Relaxed crystal structures

Cs3SbO4 (P21/m), relaxed in r2SCAN:
{"group": "P2_1/m", "cell": {"a": 6.689, "b": 9.073, "c": 6.761, "beta": 98}, "sites": [["Cs", "2e", 0.1723, 0.25, 0.2009], ["Cs", "4f", 0.2843, 0.007, 0.7189], ["Sb", "2e", 0.7553, 0.25, 0.7099], ["O", "2e", 0.5206, 0.25, 0.5177], ["O", "2e", 0.9783, 0.25, 0.5652], ["O", "4f", 0.2434, 0.5775, 0.1346]]}

Cs8Sb2O9 (P-1), relaxed in r2SCAN:
{"group": "P-1", "cell": {"a": 7.531, "b": 7.622, "c": 10.728, "alpha": 89.43, "beta": 65.87, "gamma": 67.45}, "sites": [["O", "1a", 0, 0, 0], ["Cs", "2i", 0.5705, 0.1106, 0.135], ["Cs", "2i", 0.9705, 0.1319, 0.2781], ["Cs", "2i", 0.1312, 0.6166, 0.0712], ["Cs", "2i", 0.2358, 0.2852, 0.5318], ["Sb", "2i", 0.437, 0.6808, 0.2832], ["O", "2i", 0.2533, 0.5525, 0.3347], ["O", "2i", 0.438, 0.7747, 0.1191], ["O", "2i", 0.3448, 0.8901, 0.421], ["O", "2i", 0.7218, 0.5123, 0.2429]]}

Rb8Sb2O9 (P-1), relaxed in r2SCAN:
{"group": "P-1", "cell": {"a": 7.182, "b": 7.288, "c": 10.248, "alpha": 90.26, "beta": 65.14, "gamma": 68.87}, "sites": [["O", "1a", 0, 0, 0], ["Rb", "2i", 0.5628, 0.1148, 0.1377], ["Rb", "2i", 0.9771, 0.1385, 0.2619], ["Rb", "2i", 0.1334, 0.6206, 0.0689], ["Rb", "2i", 0.2277, 0.2816, 0.5368], ["Sb", "2i", 0.436, 0.6795, 0.2875], ["O", "2i", 0.2609, 0.5261, 0.3281], ["O", "2i", 0.4265, 0.7906, 0.123], ["O", "2i", 0.3333, 0.8853, 0.4441], ["O", "2i", 0.7394, 0.5201, 0.2355]]}

K8Sb2O9 (C2/m), relaxed in r2SCAN:
{"group": "C2/m", "cell": {"a": 10.467, "b": 8.513, "c": 9.624, "beta": 116.2}, "sites": [["K", "4g", 0, 0.2491, 0], ["K", "4i", 0.2302, 0, 0.7533], ["K", "8j", 0.0758, 0.2305, 0.3898], ["Sb", "4i", 0.2968, 0, 0.1877], ["O", "2c", 0, 0, 0.5], ["O", "4i", 0.155, 0, 0.9815], ["O", "4i", 0.4799, 0, 0.1913], ["O", "8j", 0.2222, 0.3178, 0.7107]]}

Cs8Sb2O9 (C2/m), relaxed in r2SCAN:
{"group": "C2/m", "cell": {"a": 13.335, "b": 6.53, "c": 11.947, "beta": 83.85}, "sites": [["O", "2a", 0, 0, 0], ["Cs", "2b", 0, 0.5, 0], ["Cs", "2c", 0, 0, 0.5], ["Cs", "4i", 0.1883, 0, 0.1034], ["Cs", "4i", 0.9063, 0, 0.204], ["Cs", "4i", 0.3059, 0, 0.4202], ["Sb", "4i", 0.6139, 0, 0.276], ["O", "4i", 0.4754, 0, 0.2548], ["O", "4i", 0.6918, 0, 0.1334], ["O", "8j", 0.6462, 0.2341, 0.3575]]}

Cs2Rb6Sb2O9 (C2/m), relaxed in r2SCAN:
{"group": "C2/m", "cell": {"a": 10.853, "b": 8.889, "c": 10.297, "beta": 112.08}, "sites": [["Cs", "4g", 0, 0.249, 0], ["Rb", "4i", 0.2185, 0, 0.7515], ["Rb", "8j", 0.0867, 0.2364, 0.3983], ["Sb", "4i", 0.3171, 0, 0.2057], ["O", "2c", 0, 0, 0.5], ["O", "4i", 0.1959, 0, 1.0179], ["O", "4i", 0.4941, 0, 0.2114], ["O", "8j", 0.2934, 0.1755, 0.2977]]}

Cs8Sb2O9 (P-1), relaxed in PBE:
{"group": "P-1", "cell": {"a": 7.659, "b": 7.799, "c": 10.942, "alpha": 89.66, "beta": 65.75, "gamma": 66.69}, "sites": [["O", "1a", 0, 0, 0], ["Cs", "2i", 0.5723, 0.1091, 0.1273], ["Cs", "2i", 0.959, 0.1414, 0.2762], ["Cs", "2i", 0.1336, 0.6206, 0.0695], ["Cs", "2i", 0.2331, 0.2828, 0.5311], ["Sb", "2i", 0.4414, 0.6838, 0.2862], ["O", "2i", 0.2773, 0.5403, 0.3338], ["O", "2i", 0.4221, 0.7879, 0.1306], ["O", "2i", 0.3456, 0.8845, 0.4309], ["O", "2i", 0.7358, 0.5269, 0.2346]]}
